Relaxed surfaces of CuInSe2 (Pbam)

Miller indices refer to the conventional cell with roughly a = 14.3 Å, b = 6.8 Å, c = 4.1 Å. A slab's termination, or an adsorbate's site, needn't be the most stable one. Unless it was free, the lattice is the bulk crystal's, which may come from another functional.

A (100) slab (4 Cu, 4 In and 8 Se atoms), relaxed in r2SCAN+rVV10:
16
Lattice="4.1128 0 0 0 6.7232 0 0 0 26.497" pbc="T T F"
Se 0 1.746 7.143
Cu 0 3.91 8.003
Se 2.056 4.995 8.404
In 2.056 0.922 8.491
In 2.056 4.24 10.919
Se 2.056 1.619 11.005
Cu 0 0.759 11.85
Se 0 5.127 12.243
Se 0 1.596 14.254
Cu 0 5.964 14.647
Se 2.056 5.104 15.492
In 2.056 2.483 15.578
In 2.056 5.801 18.006
Se 2.056 1.728 18.093
Cu 0 2.813 18.494
Se 0 4.977 19.354

A (031) slab (24 Cu, 24 In and 48 Se atoms), relaxed in r2SCAN+rVV10:
96
Lattice="14.0512 0 0 0 14.131 0 0 0 26.2998" pbc="T T F"
Se 8.305 8.137 7.096
Se 1.188 8.469 7.5
Se 6.263 4.864 7.736
Se 12.766 5.757 7.755
Se 13.575 12.962 8.003
Cu 12.975 8.116 8.203
In 6.42 9.352 8.175
Se 6.31 11.936 8.258
Cu 8.002 6.193 8.518
Se 11.216 2.111 8.741
Se 4.235 1.105 8.822
In 0.966 6.21 8.825
In 11.605 11.897 9.084
In 6.148 2.83 9.194
Se 11.289 9.306 9.24
Cu 13.061 0.806 9.279
Cu 8.927 8.49 9.344
Cu 4.446 12.93 9.283
Se 4.61 8.092 9.495
In 2.373 9.463 9.551
In 11.579 4.431 9.672
Cu 5.247 5.587 9.729
Se 2.831 4.853 9.997
Se 9.618 6.095 10.262
Se 2.555 11.934 10.294
Cu 0.098 12.634 10.272
Se 9.744 13.099 10.407
In 2.77 2.277 10.614
In 7.494 11.828 10.574
Cu 10.19 1.447 10.723
Se 0.615 0.944 11.059
Se 7.851 2.202 11.053
Se 7.848 9.333 11.277
Se 1.014 8.193 11.457
In 12.662 9.232 11.481
Cu 1.219 5.727 11.58
Cu 5.666 8.399 11.636
In 8.206 4.666 11.865
Se 13.03 4.826 11.913
Se 5.952 5.949 11.995
Se 12.98 11.756 12.144
Se 6.169 13.002 12.474
In 3.904 11.706 12.565
Cu 10.781 12.685 12.561
Cu 6.331 1.348 12.665
In 13.32 2.383 12.746
Se 11.105 1.025 12.893
Se 4.123 2.201 12.922
Se 11.383 8.09 13.406
Se 4.314 9.267 13.378
Cu 2.106 8.413 13.634
In 9.168 9.449 13.554
In 4.533 4.641 13.735
Cu 11.707 5.62 13.739
Se 2.268 5.937 13.826
Se 9.508 4.691 14.156
Se 2.485 13.015 14.304
In 0.231 11.732 14.435
Se 9.458 11.892 14.387
Cu 2.771 1.333 14.664
Cu 7.218 12.793 14.719
Se 7.423 1.128 14.843
In 9.826 2.167 14.819
Se 0.589 2.268 15.022
Se 7.822 8.009 15.241
Se 0.585 9.267 15.247
Cu 12.298 8.512 15.577
In 0.943 4.762 15.726
In 5.667 9.342 15.686
Se 12.744 6.034 15.893
Se 5.882 4.868 16.005
Cu 8.339 5.568 16.028
Se 12.87 13.16 16.037
Se 5.606 11.919 16.303
In 10.909 11.497 16.628
Cu 3.19 12.652 16.571
In 6.063 2.397 16.749
Se 3.827 1.026 16.805
Cu 13.561 1.425 16.955
Cu 3.991 5.864 17.017
Cu 9.427 7.872 17.021
Se 11.199 2.241 17.06
In 2.289 9.895 17.106
In 10.883 4.831 17.216
Se 4.202 8.171 17.478
In 7.471 13.276 17.474
Se 11.272 9.177 17.559
Cu 0.435 13.258 17.781
Se 2.127 4.871 18.042
Cu 9.513 1.051 18.097
In 2.017 2.286 18.125
Se 8.913 5.897 18.296
Se 9.722 12.822 18.545
Se 2.174 11.929 18.564
Se 7.248 1.403 18.8
Se 0.132 1.071 19.204

A (031) slab (36 Cu, 36 In and 72 Se atoms), relaxed in r2SCAN+rVV10:
144
Lattice="14.0512 0 0 0 14.131 0 0 0 32.2035" pbc="T T F"
Se 8.321 8.137 7.066
Se 1.169 8.461 7.45
Se 6.263 4.847 7.75
Se 12.774 5.769 7.791
Se 13.556 12.997 7.989
In 6.415 9.344 8.118
Cu 12.964 8.143 8.186
Se 6.311 11.925 8.2
Cu 8.002 6.197 8.485
Se 4.267 1.122 8.849
Se 11.204 2.134 8.783
In 0.974 6.24 8.855
In 11.578 11.933 9.05
In 6.19 2.831 9.236
Se 11.284 9.344 9.226
Cu 4.461 12.933 9.236
Cu 13.059 0.831 9.287
Cu 8.924 8.5 9.319
Se 4.577 8.067 9.379
In 2.364 9.474 9.484
In 11.59 4.45 9.708
Cu 5.262 5.577 9.747
Se 2.839 4.857 10.021
Se 9.618 6.119 10.231
Se 2.526 11.954 10.187
Cu 0.085 12.652 10.252
Se 9.711 13.168 10.32
In 7.484 11.851 10.527
In 2.804 2.28 10.653
Cu 10.244 1.493 10.807
Se 0.632 0.956 11.049
Se 7.878 2.231 11.116
Se 7.827 9.351 11.238
Se 0.973 8.165 11.363
Cu 5.652 8.389 11.501
In 12.646 9.265 11.474
Cu 1.23 5.675 11.625
In 8.242 4.709 11.875
Se 13.038 4.824 11.955
Se 5.967 5.974 12.005
Se 13.027 11.782 12.162
Se 6.1 13.103 12.338
Cu 10.846 12.764 12.41
In 3.849 11.79 12.465
Cu 6.399 1.451 12.811
In 13.387 2.387 12.779
Se 11.146 1.064 12.971
Se 4.142 2.214 12.978
Se 4.239 9.307 13.179
Se 11.342 8.032 13.332
Cu 2.09 8.36 13.524
In 9.135 9.383 13.52
In 4.528 4.67 13.73
Cu 11.725 5.579 13.801
Se 2.261 5.932 13.865
Se 9.45 11.895 14.148
Se 9.485 4.801 14.168
Se 2.505 13.095 14.265
Cu 7.236 12.731 14.43
In 0.279 11.783 14.466
Cu 2.816 1.418 14.784
In 9.768 2.3 14.788
Se 7.498 1.046 14.925
Se 0.591 2.235 15.079
Se 0.614 9.282 15.131
Se 7.74 8.106 15.307
Cu 12.462 8.435 15.411
In 5.498 9.411 15.471
In 0.958 4.717 15.758
Cu 8.026 5.656 15.848
Se 12.762 5.996 15.942
Se 5.799 4.824 16.028
Se 5.855 11.889 16.176
Se 12.943 13.062 16.261
In 10.696 11.782 16.446
Cu 3.628 12.721 16.355
In 6.156 2.346 16.732
Cu 13.243 1.37 16.792
Se 3.914 1.041 16.896
Se 11.04 2.216 17.072
Se 11.063 9.301 17.124
Se 4.156 8.112 17.278
Cu 8.838 8.483 17.419
In 1.886 9.365 17.415
In 11.375 4.717 17.738
Cu 4.418 5.665 17.773
Se 9.149 6.03 17.939
Se 2.169 11.867 18.035
Se 2.204 4.829 18.056
Se 9.393 12.997 18.339
Cu 13.98 12.644 18.403
In 7.126 11.735 18.474
Cu 9.564 1.294 18.68
In 2.519 2.317 18.683
Se 0.312 0.967 18.872
Se 7.415 2.241 19.025
Se 0.508 8.129 19.233
Se 7.512 9.28 19.225
Cu 5.255 8.516 19.392
In 12.318 9.452 19.425
In 7.805 4.724 19.739
Cu 0.808 5.698 19.794
Se 5.553 6.038 19.866
Se 12.678 4.717 20.042
Se 12.667 11.889 20.248
Se 5.687 13.04 20.198
In 3.412 11.774 20.329
Cu 10.424 12.74 20.579
Cu 6.002 1.323 20.703
In 13.059 2.199 20.729
Se 10.681 1.099 20.84
Se 3.827 2.285 20.965
Se 3.776 9.297 21.087
Se 11.022 8.022 21.154
Cu 1.41 8.559 21.396
In 8.849 9.346 21.55
In 4.169 4.785 21.677
Se 1.943 6.102 21.883
Se 9.127 4.889 22.016
Cu 11.569 5.587 21.952
Se 2.036 13.185 21.972
Se 8.815 11.922 22.183
In 0.063 11.516 22.496
Cu 6.392 12.642 22.456
In 9.29 2.408 22.719
Se 7.076 1.002 22.824
Cu 2.73 1.435 22.885
Cu 12.646 7.896 22.917
Se 0.37 2.278 22.977
Cu 7.193 5.867 22.967
In 5.464 9.897 22.967
In 0.076 4.868 23.154
In 10.68 13.306 23.348
Se 7.387 8.188 23.355
Se 0.45 9.199 23.421
Cu 3.652 13.263 23.719
Cu 12.741 1.078 24.017
Se 5.343 4.86 24.003
In 5.238 2.278 24.086
Se 12.149 5.932 24.214
Se 12.931 12.835 24.412
Se 5.391 11.913 24.454
Se 10.485 1.396 24.753
Se 3.332 1.072 25.137

A (010) slab (8 Cu, 8 In and 16 Se atoms), relaxed in r2SCAN+rVV10:
32
Lattice="4.1128 0 0 0 14.131 0 0 0 26.3171" pbc="T T F"
Se 0 8.322 7.796
Se 0 0.811 7.984
Se 2.056 4.923 8.102
Se 2.056 12.041 8.169
In 2.056 2.333 8.258
Cu 0 6.074 8.274
In 2.056 9.593 8.772
Cu 0 12.66 9.201
Cu 0 1.352 10.388
In 2.056 4.875 10.764
Se 2.056 2.312 11.34
Se 2.056 9.372 11.475
Se 0 13.249 11.561
Se 0 6.145 11.661
In 2.056 11.84 12.207
Cu 0 8.572 12.317
Cu 0 5.559 14
In 2.056 2.291 14.11
Se 0 7.986 14.656
Se 0 0.882 14.756
Se 2.056 4.759 14.842
Se 2.056 11.819 14.977
In 2.056 9.256 15.553
Cu 0 12.779 15.929
Cu 0 1.471 17.116
In 2.056 4.538 17.545
Cu 0 8.057 18.043
Se 2.056 2.09 18.148
In 2.056 11.798 18.059
Se 2.056 9.208 18.215
Se 0 13.32 18.333
Se 0 5.809 18.521

A (211) slab (24 Cu, 24 In and 48 Se atoms), relaxed in r2SCAN+rVV10:
96
Lattice="7.8814 0 0 -3.5891 15.7772 0 0 0 33.4825" pbc="T T F"
Se 5.819 3.942 8.42
Se -1.548 8.33 8.42
Cu 3.71 4.723 8.519
Se 5.129 0.43 8.559
Se -0.086 12.198 8.607
In -0.555 6.048 8.697
Cu 0.58 8.965 8.838
Se 1.185 0.694 8.885
Se 2.826 9.011 8.992
Se 3.737 12.472 9.014
In -0.455 14.742 9.266
Se 1.625 4.768 9.366
In 3.545 14.934 9.613
Cu 1.792 11.138 9.699
In -1.996 11.887 10.311
Cu 1.328 2.466 10.484
In 2.58 7.023 10.564
Cu -1.342 7.736 10.747
Cu 5.003 0.678 10.911
In 5.336 3.898 11.026
Se 3.431 2.227 11.682
Se 4.794 6.323 11.82
Se -1.2 14.022 11.823
Se -2.064 9.868 11.884
Se -0.316 3.054 12.171
Se 0.57 7.374 12.222
Se 1.706 11.037 12.16
Se 2.912 15.161 12.292
In 1.078 13.403 12.978
Cu 0.023 9.65 13.074
Cu -2.902 14.505 13.441
In 3.889 10.531 13.494
In 0.35 5.171 13.596
Cu 7.232 1.283 13.771
Cu 4.405 6.094 14.168
In 3.249 2.355 14.282
Se 1.4 0.602 14.822
Se 3.598 8.383 14.929
Se 4.565 12.642 14.896
Se 2.572 4.77 14.962
Se 5.475 1.574 15.392
Se 6.44 5.82 15.392
Se -0.458 9.505 15.399
Se 0.759 13.703 15.543
In -1.074 11.941 16.082
Cu 5.632 8.11 16.158
Cu 2.77 12.797 16.464
In 1.762 8.982 16.676
In 6.12 3.674 16.807
Cu 1.522 15.637 17.018
Cu 2.249 4.547 17.325
In 1.074 0.716 17.401
Se 3.534 14.731 17.939
Se 0.458 3.151 18.084
Se 1.442 6.836 18.09
Se 2.406 11.083 18.091
Se 5.309 7.886 18.52
Se 3.317 0.015 18.586
Se 4.284 4.273 18.553
Se -1.4 12.055 18.661
In 4.632 10.302 19.201
Cu 3.476 6.562 19.315
Cu 0.65 11.373 19.712
In -0.35 7.486 19.887
In 3.993 2.126 19.988
Cu -0.687 13.928 20.042
Cu -0.023 3.006 20.408
In 3.215 15.031 20.505
Se 1.38 13.273 21.191
Se 6.176 1.619 21.322
Se -0.57 5.283 21.26
Se 0.316 9.602 21.312
Se 2.064 2.789 21.599
Se 3.087 6.334 21.663
Se -2.389 14.412 21.659
Se 4.45 10.43 21.801
In 2.546 8.759 22.457
Cu 2.879 11.979 22.572
Cu 1.342 4.92 22.735
In 5.301 5.633 22.918
Cu -1.328 10.191 22.998
In 1.996 0.769 23.171
Cu 6.09 1.519 23.784
In 0.748 13.5 23.869
Se -1.625 7.888 24.117
In 4.747 13.692 24.216
Se 4.144 0.184 24.468
Se 5.055 3.645 24.49
Cu -0.58 3.692 24.644
Se -1.185 11.963 24.598
In 0.555 6.609 24.785
Se 0.086 0.459 24.875
Se 2.753 12.226 24.923
Cu 4.172 7.933 24.964
Se 1.548 4.326 25.062
Se 2.062 8.714 25.063
